Relaxed surfaces of CoAl5 (I4/mcm)

Miller indices refer to the conventional cell with roughly a = 6.3 Å, c = 9.6 Å. A slab's termination, or an adsorbate's site, needn't be the most stable one. Unless it was free, the lattice is the bulk crystal's, which may come from another functional.

A (110) slab (30 Al and 6 Co atoms), relaxed in r2SCAN with the first 12 atoms held:
36
Lattice="6.4643 0 0 -0.4648 6.4476 0 0 0 25.8511" pbc="T T F"
Al 4.894 0.338 11.414
Al 4.57 2.886 11.414
Al 2.549 4.766 11.414
Al -0.015 4.905 11.414
Al 2.51 0.672 12.793
Al 0.489 2.552 12.793
Al 0 0 13.615
Co 4.732 1.612 13.615
Al 3 3.224 13.615
Co 1.267 4.836 13.615
Al 5.51 3.895 14.438
Al 3.489 5.776 14.438
Al 6.06 1.504 7.07
Al 3.404 1.72 7.07
Al 1.471 3.519 7.07
Al 1.064 6.152 7.07
Al 5.499 3.906 8.186
Al 3.5 5.766 8.186
Al 3.021 3.247 9.245
Al 5.978 6.424 9.245
Co 4.732 1.612 9.253
Co 1.267 4.836 9.253
Al 2.533 0.65 9.935
Al 0.466 2.573 9.935
Al 6.018 1.519 15.832
Al 3.446 1.705 15.832
Al 1.452 3.559 15.832
Al 1.083 6.112 15.832
Al 5.477 3.926 17.217
Al 3.522 5.745 17.217
Co 4.732 1.612 17.885
Co 1.267 4.836 17.885
Al 3.032 3.259 18.199
Al 5.967 6.413 18.199
Al 2.516 0.667 18.67
Al 0.484 2.557 18.67

A (100) slab (40 Al and 8 Co atoms), relaxed in r2SCAN:
48
Lattice="6.2275 0 0 0 9.4649 0 0 0 25.3122" pbc="T T F"
Al 1.134 1.496 7.083
Al 5.093 3.237 7.083
Al 5.093 6.228 7.083
Al 1.134 7.969 7.083
Al 3.248 0 7.782
Al 2.98 4.732 7.782
Co 3.114 2.366 8.106
Co 3.114 7.099 8.106
Al 5.246 1.35 8.993
Al 0.981 3.383 8.993
Al 0.981 6.082 8.993
Al 5.246 8.115 8.993
Al 2.139 1.358 10.086
Al 4.088 3.374 10.086
Al 4.088 6.091 10.086
Al 2.139 8.106 10.086
Al 0.047 0 11.134
Co 0 2.366 11.124
Al 6.181 4.732 11.134
Co 0 7.099 11.124
Al 4.098 1.391 12.04
Al 2.129 3.341 12.04
Al 2.129 6.124 12.04
Al 4.098 8.074 12.04
Al 0.985 1.391 13.272
Al 5.243 3.341 13.272
Al 5.243 6.124 13.272
Al 0.985 8.074 13.272
Al 3.161 0 14.178
Co 3.114 2.366 14.188
Al 3.067 4.732 14.178
Co 3.114 7.099 14.188
Al 5.253 1.358 15.226
Al 0.974 3.374 15.226
Al 0.974 6.091 15.226
Al 5.253 8.106 15.226
Al 2.132 1.35 16.319
Al 4.095 3.383 16.319
Al 4.095 6.082 16.319
Al 2.132 8.115 16.319
Co 0 2.366 17.206
Co 0 7.099 17.206
Al 0.134 0 17.53
Al 6.094 4.732 17.53
Al 4.248 1.496 18.229
Al 1.98 3.237 18.229
Al 1.98 6.228 18.229
Al 4.248 7.969 18.229

A (001) slab (30 Al and 6 Co atoms), relaxed in r2SCAN with the first 12 atoms held:
36
Lattice="6.2275 0 0 0 6.2275 0 0 0 26.8371" pbc="T T F"
Al 0 0 11.742
Al 3.114 3.114 11.742
Al 4.089 0.975 13.123
Al 0.975 2.138 13.123
Al 5.252 4.089 13.123
Al 2.138 5.252 13.123
Co 0 0 14.109
Co 3.114 3.114 14.109
Al 2.138 0.975 15.095
Al 5.252 2.138 15.095
Al 0.975 4.089 15.095
Al 4.089 5.252 15.095
Al 0 0 6.967
Al 3.114 3.114 6.967
Al 2.172 0.942 8.314
Al 5.286 2.172 8.314
Al 0.942 4.056 8.314
Al 4.056 5.286 8.314
Co 0 0 9.386
Co 3.114 3.114 9.386
Al 4.097 0.984 10.306
Al 0.984 2.13 10.306
Al 5.244 4.097 10.306
Al 2.13 5.244 10.306
Al 0 0 16.5
Al 3.114 3.114 16.5
Al 2.149 0.965 17.888
Al 5.263 2.149 17.888
Al 0.965 4.078 17.888
Al 4.078 5.263 17.888
Co 0 0 18.86
Co 3.114 3.114 18.86
Al 4.092 0.978 19.859
Al 0.978 2.136 19.859
Al 5.25 4.092 19.859
Al 2.136 5.25 19.859

A (310) slab (60 Al and 12 Co atoms), relaxed in r2SCAN with the first 28 atoms held:
72
Lattice="9.4649 0 0 -4.7324 9.8466 0 0 0 25.7174" pbc="T T F"
Al -1.38 8.126 10.83
Al 1.38 8.126 10.83
Al 3.352 1.602 10.949
Al 6.113 1.602 10.949
Al 0 3.939 11.198
Co 2.366 3.939 11.198
Al 4.732 3.939 11.198
Co 7.099 3.939 11.198
Al 3.352 6.276 11.447
Al 6.113 6.276 11.447
Al -3.352 9.597 11.566
Al 3.352 9.597 11.566
Al 1.38 2.219 12.799
Al 8.085 2.219 12.799
Al -1.38 5.54 12.918
Al 1.38 5.54 12.918
Co -2.366 7.877 13.167
Al 0 7.877 13.167
Co 2.366 7.877 13.167
Al 4.732 7.877 13.167
Al 3.352 0.368 13.416
Al 6.113 0.368 13.416
Al 3.352 3.689 13.535
Al 6.113 3.689 13.535
Al 3.352 6.157 14.769
Al 6.113 6.157 14.769
Al -3.352 9.479 14.887
Al 3.352 9.479 14.887
Al -1.431 3.871 7.033
Al 1.431 3.871 7.033
Al 0 6.17 7.029
Al 4.732 6.014 7.15
Co -2.339 6.017 7.477
Co 2.339 6.017 7.477
Al -1.446 8.353 7.552
Al 1.446 8.353 7.552
Al 3.3 1.572 7.675
Al 6.165 1.572 7.675
Al 3.398 4.249 8.813
Al 6.067 4.249 8.813
Al -3.382 7.568 8.99
Al 3.382 7.568 8.99
Al 0 0.028 9.153
Co 2.375 0.02 9.298
Co 7.09 0.02 9.298
Al 0 9.804 9.29
Al 1.38 2.338 9.426
Al 8.085 2.338 9.426
Al -1.369 5.66 9.598
Al 1.369 5.66 9.598
Al 0 1.99 15.138
Co 2.371 1.962 15.116
Al 4.732 1.994 15.119
Co 7.094 1.962 15.116
Al -1.387 4.304 15.423
Al 1.387 4.304 15.423
Al -1.365 7.632 15.463
Al 1.365 7.632 15.463
Al 3.388 0.247 16.69
Al 6.077 0.247 16.69
Al 3.376 3.528 16.92
Al 6.089 3.528 16.92
Co -2.384 5.897 16.985
Co 2.384 5.897 16.985
Al 4.732 5.947 17.284
Al 0 6.202 17.252
Al -3.13 8.174 17.428
Al 3.13 8.174 17.428
Al 1.35 1.628 17.482
Al 8.115 1.628 17.482
Al -1.34 4.237 18.384
Al 1.34 4.237 18.384
